Relaxed structures: Ca(OH)2 on arsenene

In the stack, the two sheets are strained by up to about 3% to share a cell.

The stack (As14Ca7H14O14), relaxed in r2SCAN+rVV10:
49
Lattice="9.4535 0 0 -4.7268 8.187 0 0 0 22.0615" pbc="T T F"
As 0 0 7.001
As 6.077 1.169 7.002
As 2.701 2.339 7.001
As -0.676 3.508 7
As 5.403 4.679 7.001
As 2.027 5.848 7
As -1.351 7.019 7
As 4.05 0.781 8.381
As 0.677 1.948 8.376
As 6.753 3.117 8.379
As 3.378 4.291 8.376
As -0.001 5.457 8.367
As -3.377 6.628 8.381
As 2.701 7.797 8.379
H 5.711 0.95 10.853
H -0.363 2.119 10.856
H 3.012 3.291 10.855
H 6.388 4.457 10.854
H 0.309 5.627 10.859
H 3.685 6.799 10.854
H -2.391 7.966 10.853
O 5.714 0.95 11.815
O -0.37 2.12 11.819
O 3.01 3.285 11.818
O 6.387 4.461 11.817
O 0.312 5.629 11.822
O 3.689 6.796 11.817
O -2.391 7.968 11.816
Ca 0.31 0.17 12.959
Ca 3.686 1.339 12.958
Ca 7.062 2.51 12.958
Ca 0.985 3.679 12.959
Ca 4.362 4.848 12.959
Ca -1.715 6.018 12.959
Ca 1.66 7.187 12.958
O 7.738 0.56 14.1
O 1.661 1.729 14.101
O 5.036 2.899 14.101
O -1.041 4.069 14.101
O 2.336 5.238 14.101
O 5.712 6.408 14.101
O -0.365 7.578 14.101
H 7.738 0.56 15.063
H 1.66 1.729 15.063
H 5.037 2.899 15.063
H -1.041 4.069 15.064
H 2.336 5.238 15.063
H 5.712 6.408 15.063
H -0.365 7.577 15.063
